Relaxed structures: R-3m YOF(0001) on R-3m NaYS2(0001)

2 cells of YOF(0001) on 2 of NaYS2(0001), with [1-210] along [11-20]; the film is strained by +4.6% and +4.6% in the plane and −3.8% along its normal. The learned potential PET-MAD placed the film on the substrate, for up to three pairs of terminations. DFT then relaxed up to 6 Å on each side of the interface, with the rest of the substrate held and the rest of the film rigid, and the same atoms of each slab alone.

The interface (12 F, 6 Na, 12 O, 12 S and 18 Y atoms), relaxed in r2SCAN+rVV10:
60
Lattice="-1.9793 3.4283 0 -5.9381 -3.4283 0 0 0 50.4" pbc="T T F"
Na -3.988 -0.017 6.862
S -1.995 -1.152 8.211
S -5.93 -1.136 8.272
Y -1.961 1.151 9.724
Y -3.981 -2.298 9.79
S -3.938 0.014 11.265
S -0.023 -0.012 11.267
Na -5.938 -1.143 13.042
Na -1.979 -1.143 13.042
S -3.959 -2.286 14.805
S -1.979 1.143 14.805
Y -3.959 0 16.32
Y 0 0 16.32
S -5.938 -1.143 17.835
S -1.979 -1.143 17.835
Na -3.959 -2.286 19.598
Na -1.979 1.143 19.598
S -3.959 0.001 21.391
S -0.001 0.001 21.364
Y -5.96 -1.154 22.888
Y -1.957 -1.128 22.893
S -3.984 -2.298 24.386
S -1.957 1.158 24.421
Na -3.958 0.003 25.704
F -2.061 -1.187 26.815
F -5.847 -1.086 26.931
Y -1.899 1.194 27.704
Y -3.984 -2.296 27.79
O -3.911 0.031 28.236
O -0.003 0.002 28.251
O -1.944 1.167 29.933
O -3.946 -2.275 29.957
Y -3.917 0.028 30.428
Y -5.931 -3.42 30.456
F -5.916 -1.126 31.424
F -1.955 -1.125 31.411
F -5.915 -3.411 32.795
F -3.935 0.018 32.795
Y -5.915 -1.125 33.769
Y -1.956 -1.125 33.769
O -3.934 -2.268 34.267
O -1.955 1.16 34.267
O -5.915 -1.126 35.986
O -1.957 -1.126 35.986
Y -3.936 -2.269 36.485
Y -1.956 1.159 36.485
F -5.915 -3.412 37.458
F -3.935 0.017 37.458
F -3.935 -2.268 38.833
F -1.956 1.16 38.833
Y -5.912 -3.406 39.82
Y -3.933 0.022 39.82
O -5.912 -1.126 40.329
O -1.953 -1.126 40.329
O -5.915 -3.413 42.005
O -3.935 0.015 42.005
Y -5.91 -1.128 42.522
Y -3.931 2.3 42.522
F -3.938 -2.271 43.484
F -1.958 1.158 43.484

The strained slab of R-3m YOF(0001) alone (12 F, 12 O and 12 Y atoms), relaxed in r2SCAN+rVV10:
36
Lattice="-1.9793 3.4283 0 -5.9381 -3.4283 0 0 0 30.24" pbc="T T F"
F -5.914 -1.121 6.777
F -1.955 -1.123 6.778
Y -3.935 -2.268 7.739
Y -1.957 1.163 7.739
O -5.915 -3.407 8.249
O -3.934 0.019 8.249
O -3.935 -2.266 9.926
O -1.957 1.164 9.925
Y -5.916 -3.407 10.435
Y -3.936 0.02 10.435
F -5.915 -1.122 11.41
F -1.957 -1.122 11.41
F -5.916 -3.407 12.796
F -3.936 0.022 12.796
Y -5.916 -1.121 13.769
Y -1.957 -1.121 13.769
O -3.935 -2.264 14.267
O -1.956 1.164 14.267
O -5.916 -1.122 15.986
O -1.958 -1.122 15.986
Y -3.936 -2.265 16.485
Y -1.957 1.163 16.485
F -5.915 -3.408 17.458
F -3.936 0.021 17.458
F -3.936 -2.264 18.833
F -1.957 1.164 18.833
Y -5.913 -3.402 19.82
Y -3.934 0.026 19.82
O -5.913 -1.122 20.329
O -1.954 -1.122 20.329
O -5.915 -3.409 22.005
O -3.936 0.019 22.005
Y -5.911 -1.124 22.522
Y -1.952 -1.124 22.522
F -3.938 -2.267 23.484
F -1.959 1.162 23.484
